Relaxed structures: amorphous Si72Ta28 oxynitride with 10% N

A learned potential made each cell by melting and quenching, and set its density. DFT then relaxed only the atoms.

A cell of the glass (N5O48Si19Ta7), relaxed in r2SCAN:
79
Lattice="10.6318 0 0 0 10.6318 0 0 0 10.6318" pbc="T T T"
O 0.458 9.044 0.245
Si 9.195 5.023 0.347
Si 7.962 7.734 0.5
O 8.145 3.806 0.69
O 5.654 2.77 0.82
O 6.392 7.586 0.836
Si 5.511 6.213 0.921
O 1.127 2.03 1.003
Si 9.647 9.451 0.988
Si 6.822 3.564 1.613
O 4.166 6.825 1.641
O 9.939 5.483 1.733
N 9.06 8.025 1.773
N 9.816 0.17 1.937
O 2.136 4.13 1.943
N 6.258 5.125 2.048
Ta 0.466 1.326 2.582
Si 9.552 6.745 2.74
O 7.169 2.672 2.907
Si 4.262 7.534 3.109
O 4.67 9.115 3.157
O 2.437 1.664 3.401
O 0.018 2.978 3.547
Si 6.695 5.794 3.581
O 8.235 6.299 3.61
Ta 2.291 3.62 3.69
O 0.166 7.169 3.676
O 6.585 0.264 3.93
O 5.533 6.884 3.897
O 2.851 7.337 3.881
Si 7.083 1.786 4.253
Si 5.277 10.039 4.346
O 4.061 3.926 4.39
O 1.499 5.13 4.533
Si 1.475 6.726 4.52
O 0.522 0.678 4.561
O 4.093 0.364 4.849
O 6.585 4.754 4.8
O 8.531 1.926 4.959
O 5.978 2.35 5.308
Ta 2.348 0.814 5.41
Si 5.366 3.845 5.359
Ta 10.304 2.413 5.492
O 1.668 2.701 5.58
O 5.683 9.108 5.667
O 1.934 9.67 5.968
O 1.377 7.176 6.074
O 10.304 1.064 6.848
O 10.048 3.779 6.846
O 5.106 4.327 6.886
Si 1.891 8.413 6.96
O 2.963 1.128 7.227
Ta 5.3 8.336 7.318
O 6.061 6.707 7.495
O 3.457 8.147 7.461
O 8.115 0.03 8.064
Si 9.458 0.926 8.207
O 8.039 4.766 8.176
O 0.963 8.616 8.264
Si 9.445 3.887 8.377
Ta 6.183 4.852 8.388
O 8.997 2.371 8.736
O 6.06 9.267 8.733
Si 2.789 1.271 8.832
O 6.151 3.076 8.953
O 1.762 2.469 9.157
O 10.411 0.209 9.264
Si 7.317 10.133 9.383
Si 0.905 9.708 9.478
O 2.329 10.465 9.458
O 4.184 1.531 9.597
N 10.298 4.468 9.785
Si 5.639 1.993 10.039
O 5.511 5.572 10.042
O 2.779 4.768 10.061
O 6.644 0.744 10.152
O 8.358 6.315 10.42
N 8.312 9.232 10.405
Ta 1.477 3.742 10.577

A cell of the glass (N6O49Si19Ta8), relaxed in r2SCAN:
82
Lattice="10.7604 0 0 0 10.7604 0 0 0 10.7604" pbc="T T T"
N 7.077 7.745 0.032
O 9.807 1.94 0.209
O 2.28 3.882 0.26
O 6.508 3.998 0.313
O 4.744 9.827 0.286
Ta 5.547 7.258 1.027
O 10.749 5.979 1.141
O 0.522 0.051 1.343
O 8.38 0.104 1.36
Si 9.839 0.835 1.401
Si 2.036 0.69 1.53
Si 7.018 1.039 1.488
Si 2.545 3.624 1.842
Si 4.649 9.99 1.909
O 4.164 3.669 2.056
N 6.11 5.902 2.132
O 7.247 2.431 2.239
Ta 6.003 4.028 2.214
O 3.107 10.418 2.24
O 5.813 0.273 2.295
O 5.011 8.503 2.404
N 1.948 2.129 2.456
Si 0.632 5.939 2.599
O 1.408 7.386 2.789
N 1.632 4.599 2.901
O 9.85 1.337 2.966
O 10.184 5.943 3.705
O 0.14 9.429 3.999
O 6.161 3.822 4.122
Si 1.258 8.179 4.178
Ta 1.412 3.056 4.302
Ta 10.027 0.233 4.498
O 8.113 10.709 4.711
O 2.563 8.811 4.87
O 0.515 1.533 5.089
O 3.034 3 5.148
Si 10.593 5.841 5.289
O 0.506 4.343 5.387
N 0.901 7.156 5.534
Si 6.426 4.203 5.636
O 6.754 5.779 5.718
O 7.929 8.163 5.83
O 7.659 3.329 6.268
O 9.32 5.939 6.26
O 4.595 1.31 6.359
Si 7.88 6.656 6.439
Ta 7.659 9.973 6.397
Si 3.947 2.79 6.495
O 5.07 3.928 6.487
O 9.826 10.467 6.456
O 5.781 9.772 6.656
Ta 2.1 8.297 6.751
O 3.115 9.893 6.957
Si 4.508 10.668 7.145
O 7.535 0.892 7.309
Si 7.776 2.456 7.624
O 2.997 2.866 7.777
O 0.626 8.9 7.777
O 3.058 7.171 7.932
O 7.512 6.813 8.001
Si 10.157 9.927 7.969
O 8.673 9.24 8.226
O 9.196 2.582 8.363
O 6.661 3.006 8.615
O 4.477 0.185 8.746
O 10.438 0.324 9.013
O 0.835 2.649 9.184
Si 10.219 1.901 9.391
Ta 8.393 7.591 9.509
O 9.54 6.01 9.617
Si 2.891 7.409 9.58
Ta 2.685 2.618 9.669
O 2.749 9.034 9.687
O 1.48 6.712 9.916
O 4.522 2.836 9.953
Si 3.635 10.357 10.001
Si 6.117 2.801 10.101
O 10.063 8.233 10.404
Si 10.727 6.733 10.482
O 4.081 6.864 10.52
N 2.671 0.877 10.651
O 6.563 1.356 10.709

A cell of the glass (N5O48Si19Ta7), relaxed in r2SCAN:
79
Lattice="10.6318 0 0 0 10.6318 0 0 0 10.6318" pbc="T T T"
Si 3.975 0.067 0.002
Si 8.919 9.303 0.075
O 0.033 2.259 0.328
O 1.338 4.576 0.294
O 5.355 3.026 0.351
O 3.354 9.287 0.529
Si 1.337 6.155 0.671
O 6.521 6.768 0.877
O 9.489 10.581 0.904
O 8.849 7.934 1.019
O 2.715 6.861 1.178
O 4.147 0.959 1.358
Si 9.975 1.363 1.472
Si 4.859 2.351 1.727
Si 3.114 8.325 1.781
Si 7.539 7.529 1.905
O 0.407 6.366 1.997
O 8.733 2.193 2.106
O 3.885 3.357 2.506
O 7.177 9.032 2.511
O 0.451 1.142 2.641
O 6.149 2.077 2.645
O 1.947 9.061 2.678
O 4.36 7.961 2.787
Si 7.605 2.226 3.265
N 7.415 6.648 3.413
O 9.813 9.655 3.602
Ta 0.96 6.172 3.823
Ta 1.043 10.366 3.751
Si 3.803 4.221 3.889
N 2.271 4.98 3.876
O 5.062 5.256 3.966
O 7.75 3.627 4.073
Ta 7.948 9.688 4.149
O 7.808 0.919 4.241
Ta 5.428 7.272 4.178
O 2.543 0.902 4.258
O 9.925 5.538 4.593
Ta 8.112 5.358 4.774
O 1.688 7.578 4.868
N 5.99 8.977 4.958
O 3.817 3.152 5.132
Si 3.485 1.6 5.413
O 4.886 0.776 5.476
O 4.181 6.95 5.609
O 0.83 10.267 5.653
O 8.62 9.006 5.767
O 7.471 6.656 6.094
Si 2.835 7.722 6.074
Si 5.033 9.89 6.093
N 3.345 9.342 6.234
O 8.372 4.379 6.632
Si 2.04 10.348 6.774
N 2.671 1.317 6.95
Si 8.27 7.88 6.875
O 2.008 7.211 7.373
O 9.751 7.297 7.378
O 5.698 9.996 7.543
O 7.505 8.497 8.074
O 1.354 9.691 8.089
Ta 8.235 4.458 8.438
Ta 0.542 7.996 8.45
Si 2.85 2.016 8.514
O 4.147 3.019 8.597
O 1.538 2.917 8.873
O 6.777 3.382 8.853
Si 6.291 9.339 8.975
O 7.529 6.014 9.163
O 9.86 4.074 9.302
O 5.507 7.891 9.362
Si 5.286 3.668 9.53
O 9.99 8.985 9.55
O 2.937 0.884 9.671
O 5.134 5.28 9.7
Si 6.131 6.548 9.938
O 0.893 6.882 9.934
O 5.302 10.42 9.85
Si 0.572 3.452 10.035
O 7.488 9.675 10.13

A cell of the glass (N5O48Si19Ta7), relaxed in r2SCAN:
79
Lattice="10.6318 0 0 0 10.6318 0 0 0 10.6318" pbc="T T T"
O 9.927 3.949 0.139
O 6.887 10.19 0.967
O 10.384 6.41 1.083
O 4.726 8.801 1.321
Si 9.776 4.894 1.425
O 4.395 3.194 1.454
O 6.015 6.009 1.543
Ta 4.421 7.083 1.716
O 8.271 4.887 1.922
O 6.663 1.921 2.015
O 2.526 6.56 2.192
Si 7.134 0.394 2.299
Si 5.425 2.775 2.626
O 8.71 0.404 2.704
O 0.129 4.627 2.715
Si 6.966 5.365 2.752
Ta 1.107 6.181 3.236
N 6.128 4.068 3.491
O 4.626 7.118 3.627
O 6.298 10.487 3.602
O 4.619 1.867 3.669
O 0.247 7.772 3.693
O 0.193 1.645 3.771
O 7.366 6.353 3.949
Si 9.469 0.776 4.072
O 2.297 3.144 4.742
O 9.929 10.02 4.808
O 1.845 5.614 4.855
Ta 5.462 0.801 5.045
O 8.544 1.739 5.021
Si 0.926 2.318 5.049
Si 10.302 8.484 5.069
Si 5.898 4.07 5.207
Si 4.522 6.805 5.198
N 4.425 5.055 5.402
O 9.01 7.646 5.479
Si 2.823 4.458 5.565
O 3.314 7.742 5.73
O 3.832 0.267 5.755
O 5.777 2.555 5.828
O 10.48 3.271 5.835
O 5.872 7.338 5.938
O 1.308 1.066 6.001
N 7.426 4.545 5.975
Ta 7.561 6.552 5.956
O 0.769 8.16 6.203
O 6.681 10.593 6.252
Ta 8.688 3.049 6.522
Si 2.604 0.54 6.794
Si 2.25 8.21 6.85
O 2.522 4.181 7.12
O 2.343 9.723 7.404
O 8.168 1.609 7.638
Si 7.397 0.175 7.682
O 7.947 6.97 7.792
O 2.943 1.646 7.904
O 8.407 9.582 8.024
O 9.326 3.95 8.108
O 5.43 5.551 8.052
O 2.538 7.256 8.113
Si 2.56 3.155 8.39
O 6.224 0.19 8.774
Si 8.1 8.202 8.852
O 1.057 3.202 8.994
Si 10.452 4.206 9.239
O 0.258 5.777 9.22
N 3.724 3.561 9.525
Si 2.956 7.715 9.625
O 3.87 9.063 9.566
Ta 5.029 5.08 9.664
O 6.716 8.387 9.679
O 9.415 7.914 9.782
O 6.095 3.536 10.243
Si 0.076 7.056 10.209
O 1.458 7.895 10.325
Ta 5.507 9.865 10.27
N 3.878 6.53 10.463
O 4.703 1.018 10.609
Si 4.747 2.622 10.573

A cell of the glass (N6O49Si19Ta8), relaxed in r2SCAN:
82
Lattice="10.7604 0 0 0 10.7604 0 0 0 10.7604" pbc="T T T"
Si 9.988 4.507 0.01
N 5.162 1.034 0.246
N 10.344 9.608 0.309
Si 10.562 0.527 0.468
O 1.367 0.899 0.497
O 3.516 2.789 0.571
O 7.406 10.484 0.631
O 8.587 4.91 0.729
Si 5.143 2.67 0.757
O 5.571 8.63 0.781
O 0.03 3.49 0.966
Ta 9.332 8.22 1.488
O 9.522 1.107 1.586
Ta 6.855 4.755 1.561
O 5.548 6.121 1.613
Si 8.192 0.204 1.969
O 7.608 7.456 2.046
Si 5.988 7.647 1.993
N 5.879 3.111 2.231
O 1.307 5.115 2.362
O 10.689 7.415 2.418
Si 0.65 3.663 2.45
O 8.889 9.646 2.639
O 7.24 0.893 3.049
O 1.644 2.491 2.992
O 5.287 8.221 3.331
O 7.482 4.857 3.37
Si 6.131 1.998 3.471
Ta 1.559 6.618 3.507
O 2.596 8.29 3.606
O 4.693 1.298 3.721
O 10.336 3.435 3.681
O 3.384 5.812 3.785
Si 4.017 8.464 4.35
Ta 0.73 2.255 4.73
O 6.718 2.758 4.776
Si 6.971 4.354 4.822
Si 3.806 0.755 4.952
O 2.241 1.089 4.979
O 4.054 9.932 5.023
O 10.224 0.881 5.212
O 5.578 5.077 5.197
Si 4.115 5.755 5.21
N 0.986 6.154 5.161
N 4.308 7.416 5.719
O 1.1 3.541 6.037
O 8.067 4.697 5.963
O 4.415 1.482 6.261
O 3.21 4.989 6.315
Si 1.574 5.104 6.337
O 6.408 9.47 6.44
Si 9.524 0.641 6.648
O 7.885 0.706 6.596
O 7.067 6.834 7.103
Ta 5.603 7.953 7.104
Si 8.032 5.547 7.327
O 9.875 2.01 7.46
O 9.884 10.097 7.52
Si 6.969 10.555 7.524
Si 4.617 1.684 7.812
O 9.463 6.045 7.783
O 1.224 5.564 7.865
O 5.392 3.045 8.13
O 5.643 0.445 8.268
O 7.337 4.754 8.521
Si 0.043 6.328 8.643
O 3.252 1.557 8.678
O 0.142 7.948 8.718
O 5.224 8.534 8.779
Si 9.311 2.222 8.944
O 7.593 9.855 8.865
O 7.696 2.209 9.066
Si 6.618 3.458 9.114
Ta 9.594 9.192 9.321
O 9.817 3.643 9.425
O 9.917 0.961 9.774
O 10.736 5.827 10.203
O 3.735 10.042 10.244
O 8.718 7.865 10.325
Ta 5.746 10.032 10.323
Ta 3.151 1.051 10.507
N 6.083 3.803 10.651

A cell of the glass (N5O48Si19Ta7), relaxed in r2SCAN:
79
Lattice="10.6318 0 0 0 10.6318 0 0 0 10.6318" pbc="T T T"
O 3.638 6.472 0.371
Ta 2.816 2.566 0.548
O 7.5 2.807 0.626
Si 2.149 5.85 0.607
O 7.764 10.026 0.697
O 6.312 5.376 0.95
O 9.978 3.418 1.048
O 2.371 4.332 1.103
O 3.64 0.931 1.189
N 10.149 8.89 1.188
O 4.612 8.79 1.298
Ta 5.204 7.031 1.38
O 4.71 3.13 1.596
O 1.294 6.792 1.644
Ta 6.374 3.713 1.82
Si 9.021 10.082 1.796
O 1.424 2.037 1.886
O 9.623 0.948 2.033
O 2.089 9.259 2.039
Si 0.808 8.271 2.148
Si 10.504 2.35 2.158
Ta 3.73 10.137 2.388
O 6.714 7.655 2.463
O 4.42 6.294 2.963
O 8.346 9.618 3.201
O 5.694 10.057 3.245
Si 6.898 8.926 3.425
O 10.229 3.18 3.525
O 6.999 3.676 3.654
O 0.253 8.317 3.662
O 3.703 4.021 4.347
N 3.463 10.361 4.274
Si 4.393 5.542 4.408
O 5.947 5.588 4.935
O 6.517 8.59 4.968
Si 10.13 3.532 5.096
Si 7.037 4.351 5.196
Si 0.001 8.55 5.24
Ta 4.925 9.711 5.284
O 1.052 3.994 5.55
N 3.11 6.025 5.47
Si 2.667 4.326 5.624
N 8.84 4.711 5.565
O 10.124 10.047 5.646
O 9.666 2.107 5.711
O 9.525 7.448 5.697
O 1.411 8.247 5.964
O 4.023 8.397 6.317
O 6.308 3.545 6.399
Si 2.732 7.406 6.381
Si 9.72 0.723 6.531
O 5.647 0.276 6.555
Si 9.228 6.117 6.577
O 3.425 3.638 6.919
O 8.242 0.507 7.201
O 7.896 6.401 7.511
O 0.248 0.994 7.635
O 10.511 6.001 7.611
Si 6.723 0.518 7.765
O 2.408 6.859 7.87
Ta 5.006 3.353 8.008
O 6.169 1.891 8.427
Si 0.997 6.633 8.625
O 5.729 4.953 8.722
O 6.599 9.985 8.908
Si 0.173 1.357 9.21
Ta 7.23 5.979 9.228
O 0.625 8.071 9.293
O 9.47 2.278 9.423
O 8.785 8.572 9.446
O 3.964 2.988 9.568
O 1.511 2.025 9.831
N 8.482 4.847 9.831
O 1.29 5.659 9.868
O 10.541 10.557 9.902
Si 7.366 9.124 10.03
Si 10.233 8.997 10.1
O 6.568 7.667 10.274
Si 8.891 3.352 10.495
